Relaxed structures: Ir3Sb on amorphous Al2O3

The learned potential PET-MAD made the oxide and the electrode by melting and quenching. DFT then relaxed the atoms toward forces of 0.1 eV/Å.

A periodic stack of oxide and electrode (Al58Ir51O87Sb17), relaxed in r2SCAN:
213
Lattice="10.5 0 0 0 10.5 0 0 0 27.3773" pbc="T T T"
Al 10.161 3.578 0.317
O 2.055 6.215 0.498
O 7.109 6.17 0.555
Al 0.404 6.592 0.597
O 9.281 2.132 1.013
O 1.451 3.454 1.001
O 4.239 4.774 1.122
O 4.605 1.884 1.156
O 6.735 3.6 1.166
O 10.038 5.163 1.253
O 2.572 9.75 1.275
Al 5.12 0.07 1.448
O 6.88 0.403 1.418
Al 7.537 2.03 1.413
Al 10.106 0.595 1.491
Al 7.49 9.232 1.7
O 0.387 7.906 1.826
Al 5.104 3.418 1.877
Al 2.969 5.75 1.887
O 5.696 8.8 1.898
O 1.022 1.267 2.21
Al 7.116 6.207 2.348
Al 1.951 8.516 2.345
O 9.156 9.848 2.345
O 7.983 7.714 2.624
Al 1.534 3.074 2.736
O 3.237 7.379 2.657
Al 2.541 0.516 2.788
Al 9.747 4.957 2.989
O 4.294 0.098 3.064
Al 9.617 8.13 3.13
O 7.664 2.186 3.181
O 8.021 4.921 3.166
Al 4.871 7.881 3.184
O 2.301 4.838 3.286
O 5.622 6.284 3.284
O 2.792 2.139 3.562
O 10.496 3.49 3.572
O 5.515 3.651 3.566
O 1.68 9.666 3.697
O 10.153 6.421 3.766
Al 7.286 3.674 4.229
Al 8.091 1.202 4.58
O 9.838 0.825 4.744
Al 5.032 4.969 4.687
Al 5.04 10.466 4.679
O 4.938 8.68 4.789
O 9.994 8.529 4.867
O 6.674 0.355 4.967
Al 0.464 9.976 5.04
Al 10.238 2.561 5.123
Al 2.488 5.231 5.107
Al 2.931 2.331 5.321
O 3.93 6.303 5.289
O 8.486 2.844 5.381
O 3.665 3.918 5.468
O 6.565 4.789 5.546
Al 10.213 6.831 5.483
O 3.776 0.749 5.726
O 1.298 2.66 5.813
O 1.184 5.989 5.989
Al 4.651 7.628 6.228
O 8.828 6.254 6.337
O 1.268 10.123 6.507
Al 7.226 5.737 6.913
Al 2.89 10.176 6.933
O 6.038 7.063 7.139
O 3.592 8.594 7.23
Sb 7.406 10.436 8.144
Ir 1.432 5.622 8.173
Ir 9.379 6.035 8.399
Sb 4.991 4.065 8.627
Ir 7.7 3.909 8.986
Sb 3.466 1.067 9.096
Ir 6.017 8.142 9.195
Ir 2.438 3.507 9.345
Ir 10.307 3.837 9.286
Ir 3.351 7.937 9.325
Ir 8.675 8.3 9.264
Ir 0.712 7.846 9.437
Ir 8.87 1.654 9.697
Ir 6.075 1.792 9.663
Ir 7.473 6.207 10.224
Ir 0.887 1.573 10.27
Ir 4.832 6.086 10.38
Ir 2.149 5.928 10.593
Ir 10.061 9.914 10.631
Ir 2.093 9.772 10.802
Ir 4.694 9.884 10.841
Ir 7.32 9.958 10.783
Ir 9.97 5.869 10.984
Ir 6.281 4.085 11.211
Ir 3.717 3.951 11.548
Ir 1.084 3.854 11.668
Ir 8.882 3.481 11.809
Ir 6.098 7.915 11.893
Ir 8.709 8.091 11.95
Ir 3.438 7.81 12.002
Sb 7.026 1.643 12.166
Ir 0.795 7.875 12.183
Sb 3.323 1.186 12.556
Sb 10.364 1.493 12.712
Ir 7.74 5.808 12.826
Ir 5.132 5.651 12.989
Ir 2.491 5.372 13.408
Ir 7.366 9.815 13.539
Ir 4.781 9.584 13.582
Ir 10.361 4.953 13.685
Ir 2.101 9.541 13.664
Ir 9.98 9.658 13.691
Ir 6.719 3.693 13.78
Ir 1.595 2.874 14.078
Ir 4.162 3.224 14.102
Ir 9.266 7.154 14.313
Ir 6.45 7.582 14.562
Ir 5.896 1.241 14.713
Sb 3.898 7.06 14.97
Sb 8.849 3.418 15.205
Ir 8.55 0.871 15.335
Ir 0.826 0.653 15.533
Ir 3.401 0.75 15.453
Ir 0.758 6.235 15.85
Ir 7.571 5.562 15.929
Ir 3.031 4.699 16.006
Ir 2.321 8.712 16.153
Ir 5.332 9.546 16.186
Sb 5.598 3.963 16.344
Sb 10.132 8.711 16.296
Ir 0.605 3.394 16.459
Sb 7.201 7.877 17.11
Sb 6.67 1.082 17.227
Sb 2.84 2.539 17.505
Sb 9.972 1.331 17.647
Sb 9.627 5.224 17.701
Sb 2.478 6.512 17.833
Sb 3.491 10.064 17.975
O 2.674 3.886 20.118
O 7.292 4.989 20.71
Al 2.748 5.494 20.735
O 4.001 8.885 20.747
O 7.092 10.126 20.75
Al 8.906 4.402 20.793
O 9.737 8.376 20.813
O 6.602 7.671 20.944
O 8.425 2.582 20.965
O 0.126 3.664 21.119
O 1.837 6.999 21.237
Al 8.109 8.651 21.177
Al 5.609 9.169 21.2
Al 1.873 2.979 21.345
Al 6.114 6.006 21.393
Al 7.389 1.24 21.516
O 0.929 1.351 21.461
O 4.327 5.788 21.481
Al 0.132 7.283 21.781
Al 9.881 2.088 21.921
O 9.737 5.751 21.874
Al 3.062 8.127 21.986
O 5.905 1.598 22.267
O 8.855 0.696 22.515
O 3.008 1.982 22.531
O 2.075 4.679 22.588
Al 1.86 0.647 22.761
O 2.106 9.404 22.764
Al 0.258 4.646 22.876
O 8.094 8.567 22.99
O 5.567 9.165 22.958
Al 4.613 2.207 23.206
O 6.366 6.075 23.233
O 10.28 3.005 23.418
Al 3.592 5.386 23.388
O 4.793 3.949 23.537
O 3.571 7.256 23.475
O 0.328 7.562 23.616
Al 6.718 7.744 23.82
Al 8.652 10.046 23.811
Al 6.342 4.543 24.194
O 1.036 0.407 24.323
O 7.628 3.335 24.276
Al 1.155 9.048 24.304
Al 5.548 10.094 24.447
O 10.046 5.185 24.492
O 7.208 0.131 24.642
O 4.69 1.146 24.705
Al 9.616 6.85 24.861
Al 9.483 3.488 24.964
O 9.753 9.299 24.976
Al 7.5 1.782 25.209
O 3.392 5.624 25.189
O 7.815 7.095 25.199
O 5.631 8.423 25.208
O 9.213 1.613 25.344
Al 3.817 7.428 25.312
O 2.507 8.774 25.633
Al 0.331 1.072 25.844
O 6.005 4.774 25.923
O 0.55 2.992 26.136
O 3.763 3.235 26.402
O 2.055 1.052 26.625
Al 4.824 1.734 26.598
O 6.556 2.023 26.602
O 8.806 4.08 26.594
Al 4.316 5.078 26.626
O 10.157 7.333 26.558
Al 6.564 7.449 26.663
Al 9.371 8.962 26.672
O 4.775 6.902 26.802
Al 2.165 2.793 26.913
Al 2.853 10.009 26.933
O 4.567 10.435 27.038
Al 7.235 4.566 27.166
O 10.293 10.375 27.233
O 7.754 8.74 27.343

A periodic stack of oxide and electrode (Al58Ir51O87Sb17), relaxed in r2SCAN:
213
Lattice="10.5 0 0 0 10.5 0 0 0 28.2555" pbc="T T T"
Al 9.088 8.618 0.042
Al 0.879 0.35 0.1
O 6.578 3.342 0.239
O 3.9 4.13 0.348
O 9.353 4.422 0.336
Al 3.169 5.835 0.366
O 4.436 1.22 0.542
O 6.638 5.823 0.479
Al 6.177 1.669 0.618
O 2.199 9.766 0.822
Al 3.997 9.953 0.824
Al 3.266 2.53 0.852
O 1.481 5.856 1.01
Al 7.696 4.528 1.084
Al 1.529 7.905 1.076
Al 6.088 7.476 1.211
O 10.25 8.139 1.355
Al 0.005 5.126 1.534
O 4.415 6.615 1.539
O 0.24 1.022 1.747
O 5.376 9.323 1.768
O 6.62 1.29 2.249
O 9.279 6.067 2.393
O 8.502 9.632 2.511
O 2.812 2.348 2.558
O 0.632 3.955 2.662
O 7.777 3.998 2.74
O 7.067 7.493 2.652
O 2.346 7.732 2.669
Al 1.027 2.245 2.756
Al 8.934 7.869 2.809
Al 6.746 10.042 2.753
Al 9.727 0.314 3.25
Al 3.697 6.542 3.2
Al 7.091 2.565 3.581
O 3.099 4.93 3.644
Al 8.466 5.351 3.866
O 8.385 1.326 4.002
O 5.328 2.87 4.073
Al 3.513 3.132 4.131
Al 1.48 8.254 4.089
O 0.433 1.402 4.158
O 0.075 9.318 4.168
Al 1.228 4.838 4.268
O 6.396 9.424 4.345
O 4.671 7.278 4.525
O 8.672 7.301 4.51
Al 6.577 7.517 4.454
O 9.909 4.767 4.744
O 6.827 5.692 4.654
O 1.321 6.622 4.795
O 2.672 9.152 4.994
O 1.868 3.33 5.062
O 7.544 3.2 5.352
O 3.788 1.655 5.541
Al 8.377 1.597 5.826
Al 0.841 2.026 5.75
Al 5.443 2.369 5.879
Al 3.824 8.059 5.91
Al 3.137 0.09 5.956
Al 10.497 9.711 6.05
Al 6.817 4.676 6.1
Al 6.356 9.775 6.078
O 9.03 0.023 6.275
O 6.596 1.031 6.269
Al 8.63 7.293 6.308
O 7.027 8.098 6.343
O 1.398 0.421 6.425
O 9.848 2.641 6.498
Al 9.754 4.442 6.492
O 4.589 9.585 6.497
O 5.441 3.877 6.742
Al 1.212 6.744 6.662
O 10.305 7.999 6.665
O 8.314 5.527 6.806
O 2.785 7.309 7.021
O 0.616 5.23 7.147
Sb 7.087 4.12 10.048
Sb 3.537 5.219 10.323
Sb 10.482 8.985 10.34
Sb 10.209 5.163 10.405
Sb 7.004 7.354 10.494
Sb 7.285 0.629 10.705
Sb 1.247 2.344 10.703
Sb 3.624 9.703 10.8
Ir 9.005 2.716 11.451
Ir 5.632 5.549 12.002
Ir 10.271 0.459 12.075
Ir 3.442 7.165 12.06
Ir 8.371 8.994 12.054
Ir 3.975 3.233 12.182
Ir 1.632 4.859 12.168
Ir 8.272 5.295 12.196
Ir 6.549 3.029 12.338
Ir 10.279 7.072 12.25
Ir 5.579 8.59 12.275
Ir 1.599 8.992 12.443
Ir 5.163 0.885 12.463
Ir 2.408 0.987 12.637
Ir 7.92 0.848 13.285
Ir 0.427 2.718 13.368
Ir 3.732 5.234 13.891
Ir 1.772 6.91 13.959
Ir 8.464 3.299 14.059
Ir 10.3 5.187 14.131
Ir 8.418 7.161 14.076
Ir 9.828 9.452 14.233
Ir 5.745 6.942 14.347
Sb 4.22 9.899 14.431
Ir 6.921 9.295 14.485
Sb 2.748 2.762 14.63
Ir 5.335 2.962 14.677
Ir 1.725 9.281 15.195
Ir 9.684 1.243 15.287
Sb 7.296 5.14 15.392
Ir 3.644 7.451 15.638
Ir 6.999 1.15 15.732
Ir 10.393 7.404 15.785
Ir 0.568 3.269 16.08
Ir 4.779 5.161 16.237
Ir 1.805 5.576 16.266
Ir 4.453 1.098 16.438
Ir 7.163 7.656 16.511
Ir 1.803 0.924 16.587
Ir 8.508 3.207 16.744
Ir 8.704 9.771 16.752
Ir 5.919 3.029 17.323
Ir 3.156 3.321 17.331
Ir 3.334 9.36 17.369
Ir 6.047 9.778 17.415
Ir 9.97 5.316 17.471
Ir 0.657 9.246 17.657
Ir 10.129 1.403 17.877
Ir 7.036 5.506 18
Ir 4.76 7.175 17.997
Ir 9.184 7.568 18.159
Ir 7.603 1.295 18.337
Sb 2.034 7.142 18.436
Sb 0.942 3.535 18.799
Sb 3.352 1.028 18.884
Sb 4.655 4.726 19.067
Ir 6.89 7.969 19.158
Ir 9.05 9.834 19.324
Sb 8.242 3.644 19.441
Sb 6.257 10.385 20.012
O 3.844 8.532 21.218
O 6.891 7.187 21.307
O 1.592 0.024 21.448
O 0.117 2.574 21.55
O 1.962 5.12 21.591
O 9.502 10.024 21.591
Al 5.244 7.705 21.734
Al 0.144 0.864 21.796
O 6.342 3.014 21.891
Al 2.547 9.262 22.03
O 4.802 5.888 22.082
O 9.758 7.083 22.059
Al 0.81 6.299 22.179
Al 1.122 3.658 22.345
Al 6.028 4.614 22.416
Al 8.033 6.821 22.524
Al 3.429 4.917 22.701
O 1.836 7.627 22.709
Al 9.726 8.789 22.767
O 2.702 3.248 23.008
O 7.445 0.505 23.214
Al 6.362 1.904 23.21
O 5.579 8.825 23.187
O 0.361 4.971 23.435
O 7.391 5.369 23.372
O 8.225 8.231 23.61
O 10.416 1.114 23.724
O 2.79 9.961 23.715
O 4.93 4.013 23.788
O 4.87 1.184 23.984
Al 7.077 9.477 24.062
O 0.237 9.132 24.17
Al 8.741 1.237 24.262
Al 3.628 2.424 24.278
O 3.214 5.747 24.312
Al 2.429 7.322 24.336
Al 4.476 9.731 24.297
O 7.646 2.696 24.39
Al 1.274 0.156 24.614
Al 7.548 4.395 24.896
O 2.19 1.623 25.111
Al 0.253 5.35 25.141
O 3.642 8.232 25.215
Al 4.457 4.893 25.333
O 1.01 6.936 25.34
O 5.954 9.59 25.467
O 8.442 10.453 25.46
O 9.077 4.881 25.679
Al 0.186 8.527 25.84
O 3.623 3.422 25.881
O 6.167 4.673 26.019
O 0.883 4.133 26.345
Al 2.055 2.783 26.406
O 1.07 10.019 26.384
O 9.38 2.205 26.732
Al 3.814 7.772 26.849
O 9.566 7.806 26.882
Al 8.618 0.719 27.008
Al 9.718 3.83 26.979
O 4.321 6.008 26.985
Al 6.313 9.537 27.166
O 4.66 9.078 27.647
O 6.945 0.627 27.679
Al 5.582 4.729 27.764
O 2.524 7.455 27.926
O 1.894 2.009 28.02
O 9.623 10.3 28.089
O 7.25 8.449 28.245

A periodic stack of oxide and electrode (Al58Ir51O87Sb17), relaxed in r2SCAN:
213
Lattice="10.5 0 0 0 10.5 0 0 0 28.0657" pbc="T T T"
O 4.825 2.108 0.049
O 4.149 5.037 0.03
O 10.366 7.071 0.21
O 6.097 10.042 0.242
O 6.974 3.836 0.276
Al 5.999 8.325 0.386
Al 5.293 3.787 0.535
O 0.585 1.369 0.645
O 7.696 7.836 0.832
Al 0.788 3.132 0.852
Al 2.635 5.029 0.981
Al 5.898 1.006 1.065
O 0.686 9.27 1.187
O 4.549 8.021 1.299
Al 8.102 3.286 1.45
O 7.583 1.529 1.64
O 2.395 3.371 1.665
O 9.849 3.658 1.735
O 1.85 6.293 1.935
Al 0.47 7.552 1.929
Al 0.984 0.287 2.041
O 4.963 3.807 2.332
O 4.911 1.179 2.549
O 9.421 6.658 2.623
O 6.259 6.564 2.712
Al 7.825 7.465 2.66
Al 8.278 0.407 2.827
O 2.488 0.757 2.778
Al 3.53 2.532 2.759
O 7.804 4.311 2.855
Al 4.721 7.472 2.922
O 10.049 0.401 3.042
O 7.675 9.248 3.098
Al 6.155 4.846 3.185
Al 9.518 4.928 3.251
Al 3.965 0.02 3.483
O 3.818 6.175 3.723
O 1.064 7.895 3.697
Al 2.001 6.283 3.761
O 0.67 5.047 4.01
O 4.526 8.922 3.973
O 2.952 3.099 4.389
O 8.071 1.019 4.453
O 7.714 7.315 4.732
Al 10.035 0.556 4.843
O 6.205 4.871 4.914
Al 7.72 9.041 4.923
O 3.944 0.769 5.054
O 0.001 2.23 5.068
O 8.99 4.807 5.141
Al 0.349 8.51 5.257
O 9.343 9.485 5.341
O 1.128 10.174 5.435
Al 1.518 2.998 5.545
Al 3.998 5.897 5.603
O 2.243 6.094 5.597
Al 7.575 5.846 5.671
Al 4.001 2.486 5.78
Al 0.515 5.638 5.798
Al 7.092 1.204 5.912
Al 4.859 8.892 5.892
O 6.47 9.909 5.865
O 5.746 2.328 6.136
Al 9.422 3.31 6.08
O 5.057 7.182 6.06
Al 2.634 0.212 6.193
O 10.373 7.161 6.21
O 4.225 4.283 6.415
Al 5.989 4.066 6.54
O 2.475 1.954 6.649
O 0.514 4.067 6.611
O 8.286 2.206 6.741
O 3.532 9.43 6.855
O 7.185 5.112 7.222
Sb 9.748 0.548 9.054
Sb 1.357 7.822 9.071
Sb 6.773 8.377 9.077
Sb 6.971 2.301 9.774
Sb 3.707 3.581 9.893
Sb 10.315 4.811 9.921
Ir 6.236 6.078 10.193
Ir 5.012 9.922 10.341
Ir 10.24 9.048 10.741
Ir 2.538 9.443 10.734
Ir 7.791 10.27 10.747
Ir 9.475 2.492 10.786
Ir 3.315 1.327 11.197
Ir 4.271 7.594 11.155
Ir 1.538 3.323 11.384
Ir 8.133 7.569 11.41
Ir 0.734 0.746 11.517
Ir 8.107 4.787 11.491
Ir 1.705 7.084 11.551
Ir 5.73 3.728 11.732
Ir 3.517 5.228 11.982
Ir 5.726 1.07 12.072
Ir 6.165 8.994 12.541
Ir 0.096 5.224 12.591
Ir 5.99 6.263 12.64
Ir 7.85 2.369 12.759
Ir 10.045 7.993 13.088
Ir 9.174 0.073 13.167
Ir 1.863 9.168 13.232
Ir 10.348 2.617 13.447
Ir 2.172 1.301 13.603
Ir 8.381 6.118 13.745
Ir 3.995 7.493 13.837
Ir 2.094 4.058 13.877
Ir 4.258 10.128 13.935
Ir 6.836 0.454 14.328
Sb 4.519 2.256 14.33
Ir 4.639 4.778 14.288
Ir 1.592 6.686 14.326
Ir 7.888 8.644 14.47
Sb 7.342 3.848 14.786
Ir 0.459 10.38 15.069
Ir 10.352 4.722 15.195
Ir 6.184 6.758 15.25
Ir 9.831 7.275 15.566
Ir 2.64 8.94 15.703
Ir 1.099 2.326 15.768
Ir 5.364 9.084 16.056
Ir 8.638 0.224 16.193
Ir 3.684 0.8 16.372
Ir 2.88 4.489 16.356
Ir 6.36 1.968 16.501
Ir 9.07 2.76 16.48
Ir 8.206 5.494 16.724
Ir 3.882 6.853 16.659
Ir 5.566 4.717 16.879
Ir 7.813 8.211 17.039
Ir 1.235 6.413 17.07
Ir 0.037 8.989 17.355
Sb 1.455 0.688 17.812
Sb 0.7 3.927 17.948
Sb 4.085 2.914 18.08
Sb 5.492 0.044 18.16
Sb 7.469 3.541 18.427
Sb 5.879 6.886 18.385
Sb 2.469 8.246 18.453
Sb 9.547 6.769 18.686
Sb 8.6 10.151 18.724
O 3.691 7.231 21.039
O 9.245 2.583 21.145
O 2.044 4.599 21.125
O 5.487 9.791 21.162
Al 2.373 6.224 21.481
O 0.77 7.15 21.547
Al 7.838 3.355 21.606
O 6.266 2.34 21.672
O 7.966 5.228 21.713
O 1.203 1.781 21.789
Al 4.297 8.694 21.756
O 2.721 9.67 21.83
Al 9.367 6.486 21.878
Al 6.369 0.498 22.012
O 10.412 10.06 21.988
Al 9.971 1.381 22.134
Al 1.155 8.831 22.068
O 3.56 2.258 22.21
Al 2.019 3.284 22.171
O 8.503 7.918 22.211
O 8.082 0.422 22.361
Al 2.522 0.799 22.453
Al 5.012 3.113 22.661
O 5.139 4.907 22.715
Al 8.909 9.454 22.779
Al 6.881 5.204 23.141
O 2.629 6.201 23.296
O 7.544 3.566 23.498
O 9.953 5.968 23.532
O 4.668 8.145 23.464
O 5.588 0.29 23.619
Al 4.396 6.332 23.773
O 1.096 8.439 23.806
O 10.051 2.06 23.871
O 1.996 3.44 24.004
Al 1.081 6.693 23.979
O 1.9 0.517 24.098
O 6.413 6.325 24.366
O 4.931 2.902 24.482
O 9.366 9.695 24.494
Al 8.63 2.746 24.683
Al 5.042 9.377 24.837
Al 5.817 1.432 24.94
Al 1.178 1.989 24.907
Al 0.659 9.836 24.888
Al 3.407 3.697 25.115
Al 9.516 5.639 25.265
O 7.571 1.384 25.397
O 3.977 5.408 25.375
O 6.807 9.049 25.422
O 0.697 6.121 25.623
O 9.136 4.042 25.696
Al 6.918 7.292 25.708
Al 8.22 10.181 25.75
O 4.745 0.437 25.891
O 0.354 0.869 26.04
O 4.021 8.329 25.95
O 2.702 2.467 26.193
O 8.585 6.944 26.164
O 1.069 8.98 26.409
Al 4.2 6.455 26.854
Al 3.654 1.202 27.044
Al 2.707 8.773 27.027
O 5.875 7.048 27.112
O 9.12 9.667 27.229
Al 1.031 6.236 27.305
O 2.601 7.006 27.498
Al 0.491 10.367 27.537
Al 8.974 7.933 27.683
O 2.684 10.41 27.695
O 1.264 4.595 27.927

A periodic stack of oxide and electrode (Al58Ir51O87Sb17), relaxed in r2SCAN:
213
Lattice="10.5 0 0 0 10.5 0 0 0 29.0303" pbc="T T T"
O 8.148 9.688 0.059
Al 3.879 1.385 0.262
O 4.758 2.939 0.317
Al 9.387 5.36 0.425
Al 2.178 5.623 0.423
O 5.838 7.662 0.372
O 5.228 0.068 0.562
O 8.793 3.649 0.643
Al 4.585 8.932 0.648
Al 6.446 3.292 0.75
Al 9.944 9.701 0.76
O 0.535 5.145 0.944
Al 6.941 0.083 0.97
O 10.01 0.92 1.042
O 7.295 1.78 1.039
O 8.364 6.523 1.052
O 1.319 9.617 1.115
O 2.374 7.21 1.196
Al 6.751 6.556 1.525
Al 1.382 0.91 1.551
O 5.968 4.906 1.583
Al 9.041 2.208 1.777
O 2.716 4.632 1.972
O 3.185 1.381 2.086
O 9.589 8.794 2.203
O 4.136 8.991 2.359
O 0.476 2.634 2.479
Al 1.025 4.327 2.497
Al 4.385 4.81 2.491
O 6.935 9.806 2.627
Al 3.049 7.641 2.768
O 4.341 6.446 3.191
O 7.005 7.223 3.189
Al 8.165 8.61 3.225
O 0.973 0.24 3.346
O 8.32 2.131 3.356
Al 0.374 9.086 3.404
Al 5.318 9.762 3.526
Al 3.835 2.059 3.569
O 4.738 3.618 3.729
O 5.273 1.006 3.911
O 1.724 7.993 3.896
O 0.348 4.88 3.953
Al 0.803 1.815 4.056
Al 5.632 7.016 4.349
Al 7.036 1.549 4.375
O 2.358 2.599 4.508
O 9.419 8.705 4.531
O 5.213 8.605 4.78
O 7.645 0.26 5.356
O 6.023 5.651 5.384
O 10.467 1.405 5.519
Al 5.37 3.973 5.478
O 2.544 5.783 5.515
O 6.728 2.842 5.568
Al 10.409 5.116 5.594
Al 1.792 7.324 5.634
Al 2.542 4.057 5.776
O 8.768 4.72 6.045
O 0.113 6.827 6.092
Al 9.031 0.573 6.246
Al 9.349 8.083 6.187
O 4.031 3.58 6.428
O 0.897 3.863 6.552
Al 7.37 5.795 6.611
O 2.009 8.752 6.609
O 7.867 7.413 6.657
Al 7.867 3.361 6.837
O 9.846 9.637 6.993
Al 0.317 2.288 7.06
O 9.008 2.097 7.337
Al 1.079 9.984 7.257
O 6.906 4.511 7.705
O 1.241 1.067 7.852
Sb 6.359 0.718 9.527
Sb 7.991 6.292 10.185
Sb 9.205 0.387 10.275
Sb 4.797 7.559 10.664
Sb 3.29 1.022 10.95
Sb 1.114 7.391 10.856
Sb 5.974 3.537 11.101
Sb 2.709 4.402 11.243
Ir 5.408 10.017 11.616
Ir 8.546 4.196 11.748
Ir 2.822 9.056 11.892
Ir 7.352 1.367 12.001
Ir 7.023 7.888 12.084
Ir 10.004 2.043 12.232
Ir 9.443 6.851 12.224
Ir 9.013 9.685 12.59
Ir 0.448 4.505 12.691
Sb 1.033 0.019 12.876
Ir 2.608 6.417 12.986
Ir 2.216 2.501 13.147
Ir 4.87 1.588 13.22
Ir 4.712 8.053 13.376
Ir 4.314 4.316 13.519
Ir 6.876 3.422 13.678
Ir 6.538 10.027 13.921
Ir 6.326 6.082 13.962
Ir 8.82 5.13 14.154
Ir 8.558 1.218 14.366
Sb 0.376 7.067 14.426
Ir 8.217 7.929 14.453
Ir 0.032 2.934 14.729
Ir 2.428 8.704 14.665
Ir 2.088 4.637 14.948
Ir 10.255 9.644 15.058
Ir 4.013 6.387 15.285
Ir 4.28 10.422 15.333
Ir 1.721 0.797 15.36
Ir 3.725 2.598 15.506
Ir 6.234 1.638 15.599
Ir 5.922 8.169 15.745
Ir 5.757 4.298 15.842
Ir 8.255 3.288 16.061
Ir 7.975 9.919 16.299
Ir 10.262 5.049 16.368
Ir 7.755 6.042 16.377
Ir 1.787 6.765 16.558
Ir 9.985 1.195 16.727
Ir 1.455 2.978 16.926
Ir 9.736 8.001 17.089
Ir 3.555 8.627 17.099
Ir 3.297 0.979 17.549
Ir 5.28 6.212 17.642
Ir 5.68 10.169 17.567
Ir 4.612 3.422 17.948
Ir 7.514 1.555 18.004
Ir 7.285 7.956 18.067
Ir 7.057 4.294 18.207
Ir 9.667 3.345 18.411
Ir 1.177 5.147 18.617
Ir 9.106 5.95 18.629
Sb 1.335 7.898 18.829
Sb 0.991 0.86 18.946
Sb 8.76 9.914 18.992
Ir 2.454 2.99 19.268
Sb 5.019 8.308 19.418
Sb 4.965 1.382 19.599
Sb 3.667 5.34 19.602
Sb 7.812 2.884 20.235
O 9.266 5.728 20.75
Al 0.152 4.475 20.886
O 0.437 8.296 21.785
O 0.388 2.952 21.887
Al 9.956 6.888 21.889
O 9.097 0.518 22.196
O 0.778 5.597 22.181
O 2.417 1.145 22.598
O 3.249 4.158 22.57
Al 2.014 2.804 22.701
O 6.395 5.692 22.728
Al 9.543 2.088 22.797
O 8.577 7.813 22.812
O 8.469 3.438 23.143
Al 4.777 4.951 23.087
Al 9.074 9.6 23.195
Al 1.307 8.484 23.255
Al 2.095 5.482 23.43
O 2.936 9.109 23.423
O 3.816 6.362 23.538
Al 7.141 7.094 23.59
Al 7.318 4.485 23.758
Al 3.27 0.39 23.876
O 5.725 3.746 24.139
O 0.129 9.474 24.138
O 1.504 3.69 24.221
O 1.396 6.966 24.234
O 5.912 8.2 24.185
Al 4.093 7.994 24.283
O 9.894 1.778 24.538
O 7.894 10.036 24.493
O 3.631 2.006 24.695
O 7.833 5.896 24.804
O 4.474 10.131 24.986
Al 6.249 9.84 25.205
Al 5.266 2.418 25.312
Al 0.014 3.217 25.499
Al 8.504 1.075 25.573
O 6.611 1.286 25.607
Al 2.774 3.45 25.601
O 10.319 5.039 25.67
O 2.597 5.276 25.824
Al 1.055 6.338 25.92
Al 0.201 9.359 25.881
O 3.567 7.884 25.985
O 10.205 7.599 26.097
Al 8.949 6.233 26.212
O 1.456 2.591 26.487
O 4.398 3.438 26.481
O 1.71 10.08 26.479
O 8.99 2.62 26.593
O 9.297 10.222 26.591
Al 3.902 9.574 26.765
O 5.771 9.136 26.878
Al 3.462 6.365 26.997
O 5.271 6.086 27.139
O 7.857 7.505 27.091
Al 2.054 1.137 27.296
O 3.804 0.789 27.458
Al 6.168 7.531 27.553
O 9.025 5.251 27.737
O 1.745 6.785 27.733
Al 8.812 8.865 27.658
Al 8.391 3.62 27.85
Al 4.94 4.293 27.896
O 6.683 3.844 28.09
O 3.487 5.149 28.442
O 10.393 8.615 28.449
O 3.394 8.819 28.409
Al 1.684 8.329 28.884
O 2.025 1.503 29.005
